Relaxed surfaces of Rh3SnB (I4/mcm)

Miller indices refer to the conventional cell with roughly a = 5.7 Å, c = 8.5 Å. A slab's termination, or an adsorbate's site, needn't be the most stable one. Unless it was free, the lattice is the bulk crystal's, which may come from another functional.

A (001) slab with Rh6Sn6 beyond the crystal's formula (B10Rh36Sn16), relaxed in r2SCAN:
62
Lattice="5.7299 0 0 0 11.4599 0 0 0 27.0605" pbc="T T F"
Rh 0.006 5.759 7.376
Rh 5.724 11.431 7.376
Sn 2.864 0.09 7.523
Sn 0 2.865 7.528
Sn 2.866 5.64 7.523
Sn 0 8.595 7.506
B 2.865 8.595 9.045
B 5.727 0.122 9.334
B 0.003 5.608 9.334
Rh 1.468 1.503 9.386
Rh 4.239 1.482 9.386
Rh 1.491 4.247 9.386
Rh 4.262 4.227 9.386
Rh 1.427 7.194 9.426
Rh 4.267 7.154 9.426
Rh 1.463 10.035 9.426
Rh 4.303 9.996 9.426
Sn 2.874 0.034 11.348
Sn 0 2.865 11.349
Sn 2.856 5.696 11.348
Rh 2.865 2.865 11.423
Sn 0 8.595 11.359
Rh 2.865 8.595 11.436
Rh 0 0.064 11.486
Rh 0 5.665 11.486
Rh 1.807 1.073 13.53
Rh 4.657 1.811 13.53
B 2.865 2.865 13.53
Rh 1.073 3.919 13.53
Rh 3.923 4.657 13.53
B 0.001 5.733 13.53
Rh 1.811 6.793 13.53
Rh 4.663 7.535 13.53
B 2.865 8.595 13.53
Rh 1.067 9.655 13.53
Rh 3.919 10.396 13.53
B 5.729 11.457 13.53
Rh 0 0.064 15.575
Rh 2.865 2.865 15.638
Rh 0 5.665 15.575
Rh 2.865 8.595 15.625
Sn 2.874 0.034 15.713
Sn 0 2.865 15.711
Sn 2.856 5.696 15.713
Sn 0 8.595 15.702
Rh 1.427 7.194 17.634
Rh 4.267 7.154 17.634
Rh 1.463 10.035 17.634
Rh 4.303 9.996 17.634
B 5.727 0.122 17.727
Rh 1.468 1.503 17.674
Rh 4.239 1.482 17.675
Rh 1.491 4.247 17.675
Rh 4.262 4.227 17.674
B 0.003 5.608 17.727
B 2.865 8.595 18.015
Sn 2.864 0.09 19.537
Sn 0 2.865 19.532
Sn 2.866 5.64 19.537
Sn 0 8.595 19.554
Rh 0.006 5.759 19.685
Rh 5.724 11.431 19.685

A (001) slab with Rh4Sn6 beyond the crystal's formula (B10Rh34Sn16), relaxed in r2SCAN:
60
Lattice="5.7299 0 0 0 11.4599 0 0 0 27.0605" pbc="T T F"
Sn 2.86 5.613 7.545
Sn 0.003 8.723 7.532
Rh 5.726 11.441 7.467
Sn 2.859 0.088 7.568
Sn 5.726 2.723 7.567
B 0.001 5.611 9.092
B 2.866 8.605 9.057
Rh 1.443 4.241 9.323
Rh 4.293 4.231 9.317
Rh 4.297 7.139 9.321
Rh 1.411 7.167 9.321
B 5.726 0.11 9.436
Rh 1.472 1.484 9.471
Rh 4.224 1.461 9.462
Rh 1.468 10.028 9.509
Rh 4.303 9.99 9.505
Sn 2.853 5.676 11.248
Sn 2.869 0.01 11.445
Rh 2.852 2.831 11.45
Sn 5.687 2.868 11.357
Rh 5.725 5.679 11.376
Sn 0.031 8.557 11.358
Rh 2.891 8.585 11.448
Rh 5.723 0.063 11.561
Rh 3.93 4.664 13.437
B 0.001 5.736 13.427
Rh 1.807 6.788 13.428
B 2.865 2.865 13.53
Rh 1.07 3.926 13.476
Rh 4.666 7.534 13.515
B 2.865 8.595 13.53
Rh 1.064 9.656 13.546
Rh 1.8 1.066 13.623
Rh 4.66 1.804 13.585
Rh 3.923 10.402 13.633
B 5.729 11.454 13.634
Rh 0.007 5.667 15.5
Rh 2.878 2.899 15.611
Sn 2.861 5.72 15.615
Rh 2.838 8.605 15.612
Rh 0.004 0.051 15.685
Sn 0.043 2.862 15.703
Sn 5.699 8.633 15.703
Sn 2.877 0.054 15.813
Rh 4.258 4.246 17.589
Rh 1.506 4.269 17.599
B 0.004 5.62 17.625
Rh 1.427 7.2 17.555
Rh 4.262 7.162 17.551
Rh 1.436 1.499 17.743
Rh 4.287 1.489 17.737
Rh 4.319 10.023 17.74
Rh 1.433 10.051 17.74
B 5.729 0.119 17.969
B 2.864 8.584 18.003
Sn 2.87 0.117 19.515
Sn 0.004 3.007 19.494
Sn 2.871 5.642 19.493
Sn 5.727 8.467 19.529
Rh 0.004 5.748 19.594

A (001) slab with Rh6Sn4 beyond the crystal's formula (B4Rh18Sn8), relaxed in r2SCAN:
30
Lattice="5.7299 0 0 0 5.7299 0 0 0 27.0605" pbc="T T F"
Rh 0 0 7.593
Sn 2.865 0 7.593
Sn 0 2.865 7.593
B 2.865 2.865 9.221
Rh 1.417 1.43 9.438
Rh 4.3 1.417 9.438
Rh 1.43 4.313 9.438
Rh 4.313 4.3 9.438
Sn 2.865 0 11.342
Sn 0 2.865 11.342
Rh 2.865 2.865 11.443
Rh 0 0 11.508
B 0 0 13.53
Rh 1.815 1.072 13.53
Rh 4.658 1.815 13.53
B 2.865 2.865 13.53
Rh 1.072 3.914 13.53
Rh 3.914 4.658 13.53
Rh 0 0 15.552
Rh 2.865 2.865 15.617
Sn 2.865 0 15.718
Sn 0 2.865 15.718
Rh 1.417 1.43 17.623
Rh 4.3 1.417 17.623
Rh 1.43 4.313 17.623
Rh 4.313 4.3 17.623
B 2.865 2.865 17.839
Rh 0 0 19.467
Sn 2.865 0 19.467
Sn 0 2.865 19.467

A (001) slab with Rh8Sn6 beyond the crystal's formula (B10Rh38Sn16), relaxed in r2SCAN:
64
Lattice="5.7299 0 0 0 11.4599 0 0 0 27.0605" pbc="T T F"
Rh 2.818 8.552 7.346
Rh 0.085 0.182 7.366
Sn 0.015 8.477 7.448
Sn 0.029 2.935 7.515
Rh 0.019 5.703 7.466
Sn 2.865 5.772 7.487
Sn 2.88 11.389 7.466
B 2.851 2.982 9.111
B 0.008 0.031 9.321
Rh 4.324 4.31 9.348
B 2.864 8.441 9.324
Rh 4.353 9.962 9.298
Rh 4.217 1.445 9.407
Rh 1.431 4.357 9.385
Rh 4.335 7.074 9.42
Rh 1.481 10.042 9.402
Rh 1.415 1.528 9.511
Rh 1.369 7.108 9.462
Sn 5.717 2.945 11.347
Sn 0.01 8.55 11.349
Sn 2.883 11.442 11.343
Rh 2.882 2.939 11.435
Sn 2.887 5.718 11.352
Rh 2.91 8.61 11.446
Rh 5.706 5.725 11.493
Rh 5.688 11.344 11.458
Rh 1.795 1.073 13.477
Rh 4.659 1.799 13.481
B 2.865 2.865 13.53
B 0.004 5.739 13.507
Rh 1.818 6.798 13.507
Rh 4.66 7.545 13.547
B 2.865 8.595 13.53
Rh 1.07 9.645 13.513
Rh 1.071 3.931 13.58
Rh 3.935 4.657 13.583
Rh 3.912 10.392 13.554
B 5.726 11.45 13.554
Rh 0.024 0.005 15.568
Rh 2.848 2.791 15.625
Rh 0.042 5.846 15.603
Rh 2.82 8.58 15.615
Sn 2.843 0.012 15.709
Sn 0.013 2.785 15.713
Sn 2.847 5.748 15.717
Sn 5.72 8.64 15.712
Rh 4.315 4.202 17.549
Rh 1.395 10.116 17.64
Rh 4.36 10.081 17.598
Rh 1.406 1.42 17.712
Rh 4.299 1.373 17.675
Rh 1.513 4.285 17.653
B 5.722 5.699 17.74
Rh 4.249 7.148 17.658
B 2.866 8.749 17.737
Rh 1.377 7.228 17.763
B 2.879 2.748 17.949
Sn 5.7 2.795 19.546
Rh 5.71 0.027 19.594
Sn 2.849 5.801 19.595
Sn 5.715 8.713 19.613
Sn 2.864 11.418 19.573
Rh 5.645 5.548 19.694
Rh 2.912 8.638 19.715

A (001) slab with Rh4Sn4 beyond the crystal's formula (B4Rh16Sn8), relaxed in r2SCAN:
28
Lattice="5.7299 0 0 0 5.7299 0 0 0 27.0605" pbc="T T F"
Sn 2.865 0 7.699
Sn 0 2.865 7.699
B 0 0 9.271
Rh 4.278 1.44 9.432
Rh 1.44 1.452 9.432
Rh 1.452 4.29 9.432
Rh 4.29 4.278 9.432
Sn 2.865 0 11.361
Sn 0 2.865 11.361
Rh 0 0 11.474
Rh 2.865 2.865 11.473
B 0 0 13.53
Rh 1.795 1.062 13.53
Rh 4.668 1.795 13.53
B 2.865 2.865 13.53
Rh 1.062 3.935 13.53
Rh 3.935 4.668 13.53
Rh 0 0 15.587
Rh 2.865 2.865 15.588
Sn 2.865 0 15.699
Sn 0 2.865 15.699
Rh 4.278 1.44 17.628
Rh 1.44 1.452 17.628
Rh 1.452 4.29 17.628
Rh 4.29 4.278 17.628
B 0 0 17.79
Sn 2.865 0 19.361
Sn 0 2.865 19.361

A (001) slab with Rh2Sn6 beyond the crystal's formula (B10Rh32Sn16), relaxed in r2SCAN:
58
Lattice="5.7299 0 0 0 11.4599 0 0 0 27.0605" pbc="T T F"
Sn 0 8.595 7.524
Sn 2.863 0.066 7.607
Sn 2.867 5.664 7.607
Sn 0 2.865 7.651
B 2.865 8.595 9.038
B 5.727 0.074 9.165
B 0.003 5.656 9.165
Rh 1.447 1.465 9.415
Rh 4.267 1.455 9.408
Rh 1.463 4.275 9.408
Rh 4.283 4.265 9.415
Rh 1.416 7.18 9.441
Rh 4.291 7.151 9.447
Rh 1.438 10.039 9.447
Rh 4.314 10.009 9.441
Sn 2.875 0.026 11.36
Sn 0 2.865 11.361
Sn 2.855 5.704 11.36
Sn 0 8.595 11.368
Rh 5.727 0.067 11.454
Rh 2.865 2.865 11.473
Rh 0.003 5.663 11.454
Rh 2.865 8.595 11.476
B 0.002 -0.001 13.53
Rh 1.794 1.064 13.53
Rh 4.666 1.798 13.53
B 2.865 2.865 13.53
Rh 1.064 3.932 13.53
Rh 3.936 4.666 13.53
B 5.728 5.731 13.53
Rh 1.793 6.788 13.53
Rh 4.667 7.52 13.53
B 2.865 8.595 13.53
Rh 1.062 9.669 13.53
Rh 3.937 10.401 13.53
Rh 5.727 0.067 15.607
Rh 2.865 2.865 15.587
Rh 0.003 5.663 15.607
Rh 2.865 8.595 15.584
Sn 2.875 0.026 15.701
Sn 0 2.865 15.699
Sn 2.855 5.704 15.701
Sn 0 8.595 15.692
Rh 1.447 1.465 17.646
Rh 4.283 4.265 17.646
Rh 1.416 7.18 17.619
Rh 4.291 7.151 17.614
Rh 1.438 10.039 17.614
Rh 4.314 10.009 17.619
Rh 4.267 1.455 17.653
Rh 1.463 4.275 17.653
B 5.727 0.074 17.896
B 0.003 5.656 17.896
B 2.865 8.595 18.023
Sn 0 2.865 19.41
Sn 2.863 0.066 19.454
Sn 2.867 5.664 19.454
Sn 0 8.595 19.537

A (001) slab with Rh8Sn4 beyond the crystal's formula (B4Rh20Sn8), relaxed in r2SCAN:
32
Lattice="5.7299 0 0 0 5.7299 0 0 0 27.0605" pbc="T T F"
Rh 0 0 7.374
Sn 2.865 0 7.509
Sn 0 2.865 7.509
Rh 2.865 2.865 7.555
B 0 0 9.335
Rh 1.453 1.474 9.445
Rh 4.256 1.453 9.445
Rh 1.474 4.277 9.445
Rh 4.277 4.256 9.445
Sn 2.865 0 11.329
Sn 0 2.865 11.329
Rh 0 0 11.475
Rh 2.865 2.865 11.472
B 0 0 13.53
Rh 1.803 1.058 13.53
Rh 4.672 1.803 13.53
B 2.865 2.865 13.53
Rh 1.058 3.927 13.53
Rh 3.927 4.672 13.53
Rh 0 0 15.586
Rh 2.865 2.865 15.588
Sn 2.865 0 15.731
Sn 0 2.865 15.731
Rh 1.453 1.474 17.615
Rh 4.256 1.453 17.615
Rh 1.474 4.277 17.615
Rh 4.277 4.256 17.615
B 0 0 17.725
Rh 2.865 2.865 19.505
Sn 2.865 0 19.552
Sn 0 2.865 19.552
Rh 0 0 19.686

A (001) slab with Rh10Sn6 beyond the crystal's formula (B10Rh40Sn16), relaxed in r2SCAN:
66
Lattice="5.7299 0 0 0 11.4599 0 0 0 27.0605" pbc="T T F"
Rh 5.72 0.012 7.332
Rh 0.01 5.718 7.332
Rh 2.865 8.595 7.328
Sn 2.87 0.079 7.433
Sn 0 2.865 7.448
Sn 2.86 5.651 7.433
Sn 0 8.595 7.423
Rh 2.865 2.865 7.453
B 5.726 0.147 9.3
B 0.004 5.583 9.3
B 2.865 8.595 9.286
Rh 1.447 1.533 9.409
Rh 4.214 1.455 9.413
Rh 4.283 4.197 9.409
Rh 1.516 4.275 9.413
Rh 4.229 7.067 9.397
Rh 1.349 7.209 9.404
Rh 4.381 9.981 9.404
Rh 1.501 10.123 9.397
Sn 2.881 0.041 11.344
Sn 0 2.865 11.343
Sn 2.849 5.689 11.344
Sn 0 8.595 11.346
Rh 2.865 8.595 11.449
Rh 0.008 0.023 11.456
Rh 2.865 2.865 11.477
Rh 5.722 5.707 11.456
Rh 1.792 1.06 13.53
Rh 4.67 1.794 13.53
B 2.865 2.865 13.53
Rh 1.06 3.936 13.53
Rh 3.938 4.67 13.53
B 0.004 5.736 13.53
Rh 1.807 6.794 13.53
Rh 4.668 7.534 13.53
B 2.865 8.595 13.53
Rh 1.062 9.655 13.53
Rh 3.923 10.396 13.53
B 5.726 11.454 13.53
Rh 0.008 0.023 15.605
Rh 2.865 2.865 15.584
Rh 5.722 5.707 15.605
Rh 2.865 8.595 15.611
Sn 2.881 0.041 15.717
Sn 0 2.865 15.718
Sn 2.849 5.689 15.717
Sn 0 8.595 15.715
Rh 4.214 1.455 17.647
Rh 1.516 4.275 17.647
Rh 1.447 1.533 17.651
Rh 4.283 4.197 17.651
Rh 4.229 7.067 17.664
Rh 1.349 7.209 17.657
Rh 4.381 9.981 17.657
Rh 1.501 10.123 17.664
B 5.726 0.147 17.76
B 0.004 5.583 17.76
B 2.865 8.595 17.774
Sn 2.87 0.079 19.627
Sn 0 2.865 19.613
Rh 2.865 2.865 19.607
Sn 2.86 5.651 19.627
Sn 0 8.595 19.637
Rh 5.72 0.012 19.728
Rh 0.01 5.718 19.728
Rh 2.865 8.595 19.733
